Relaxed crystal structures

YSc3O6 (Ia-3), relaxed in SCAN:
{"group": "Ia-3", "cell": {"a": 10.016}, "sites": [["Y", "8b", 0.25, 0.25, 0.25], ["Sc", "24d", -0.0304, 0, 0.25], ["O", "48e", 0.3983, 0.1477, 0.3818]]}

YSc3O6 (P21/m), relaxed in SCAN:
{"group": "P2_1/m", "cell": {"a": 8.632, "b": 3.178, "c": 8.777, "beta": 108.04}, "sites": [["Y", "2e", 0.0569, 0.25, 0.1951], ["Sc", "2e", 0.1678, 0.25, 0.5909], ["Sc", "2e", 0.4521, 0.25, 0.3308], ["Sc", "2e", 0.677, 0.25, 0.009], ["O", "2e", 0.1183, 0.25, 0.9559], ["O", "2e", 0.3974, 0.25, 0.5583], ["O", "2e", 0.4652, 0.25, 0.1021], ["O", "2e", 0.7217, 0.25, 0.7704], ["O", "2e", 0.7949, 0.25, 0.2571], ["O", "2e", 0.9242, 0.25, 0.5921]]}
